Relaxed crystal structures

Rb2CeI6 (P-3m1), relaxed in r2SCAN+rVV10:
{"group": "P-3m1", "cell": {"a": 8.247, "c": 6.727}, "sites": [["Rb", "2d", "1/3", "2/3", 0.2312], ["Ce", "1a", 0, 0, 0], ["I", "6i", 0.173, 0.827, 0.7466]]}

RbSnI3 (Pm-3m), relaxed in r2SCAN:
{"group": "Pm-3m", "cell": {"a": 6.201}, "sites": [["Rb", "1a", 0, 0, 0], ["Sn", "1b", 0.5, 0.5, 0.5], ["I", "3c", 0, 0.5, 0.5]]}

RbTlAg2I6 (P1), relaxed in r2SCAN+rVV10:
{"group": "P1", "cell": {"a": 7.138, "b": 8.085, "c": 7.536, "alpha": 106.44, "beta": 105.31, "gamma": 90.12}, "sites": [["Rb", "1a", 0, 0, 0], ["Tl", "1a", 0.0637, 0.3702, 0.6299], ["Ag", "1a", 0.5459, 0.0221, 0.4415], ["Ag", "1a", 0.455, 0.4629, 0.2597], ["I", "1a", 0.3204, 0.6205, 0.9439], ["I", "1a", 0.7361, 0.3254, 0.7599], ["I", "1a", 0.6614, 0.7379, 0.5612], ["I", "1a", 0.53, 0.1227, 0.1177], ["I", "1a", 0.0562, 0.4721, 0.3028], ["I", "1a", 0.1671, 0.0221, 0.5316]]}

RbAgHg2I6 (P1), relaxed in r2SCAN+rVV10:
{"group": "P1", "cell": {"a": 7.912, "b": 6.975, "c": 7.724, "alpha": 93.96, "beta": 96.17, "gamma": 110.75}, "sites": [["Rb", "1a", 0, 0, 0], ["Ag", "1a", 0.1934, 0.4719, 0.5828], ["Hg", "1a", 0.5925, 0.2151, 0.48], ["Hg", "1a", 0.4369, 0.6345, 0.1338], ["I", "1a", 0.5057, 0.7471, 0.8047], ["I", "1a", 0.8764, 0.4364, 0.7399], ["I", "1a", 0.7337, 0.8765, 0.3862], ["I", "1a", 0.512, 0.2496, 0.1208], ["I", "1a", 0.0948, 0.5428, 0.2359], ["I", "1a", 0.2435, 0.0896, 0.5832]]}

RbMgRhI6 (Imma), relaxed in r2SCAN+rVV10:
{"group": "Imma", "cell": {"a": 10.182, "b": 10.213, "c": 14.16}, "sites": [["Rb", "4e", 0, 0.25, 0.6232], ["Mg", "4a", 0, 0, 0], ["Rh", "4c", 0.25, 0.25, 0.25], ["I", "4e", 0, 0.25, 0.9038], ["I", "4e", 0, 0.25, 0.3112], ["I", "16j", 0.2215, 0.0594, 0.1214]]}

CsRbPb2I6 (Fm-3m), relaxed in r2SCAN+rVV10:
{"group": "Fm-3m", "cell": {"a": 12.535}, "sites": [["Rb", "4a", 0, 0, 0], ["Cs", "4b", 0.5, 0.5, 0.5], ["Pb", "8c", 0.25, 0.25, 0.25], ["I", "24d", 0, 0.25, 0.25]]}

CsRbSn2I6 (P63/mmc), relaxed in r2SCAN+rVV10:
{"group": "P6_3/mmc", "cell": {"a": 8.537, "c": 14.551}, "sites": [["Rb", "2a", 0, 0, 0], ["Cs", "2c", "1/3", "2/3", 0.25], ["Sn", "4f", "1/3", "2/3", 0.6246], ["I", "6g", 0.5, 0, 0], ["I", "6h", 0.8418, 0.6836, 0.25]]}

CsRbIn2I6 (Fm-3m), relaxed in r2SCAN+rVV10:
{"group": "Fm-3m", "cell": {"a": 12.057}, "sites": [["Cs", "4a", 0, 0, 0], ["Rb", "4b", 0.5, 0.5, 0.5], ["In", "8c", 0.25, 0.25, 0.25], ["I", "24d", 0, 0.25, 0.25]]}

CsRbTl2I6 (Fm-3m), relaxed in r2SCAN+rVV10:
{"group": "Fm-3m", "cell": {"a": 12.255}, "sites": [["Cs", "4a", 0, 0, 0], ["Rb", "4b", 0.5, 0.5, 0.5], ["Tl", "8c", 0.25, 0.25, 0.25], ["I", "24d", 0, 0.25, 0.25]]}
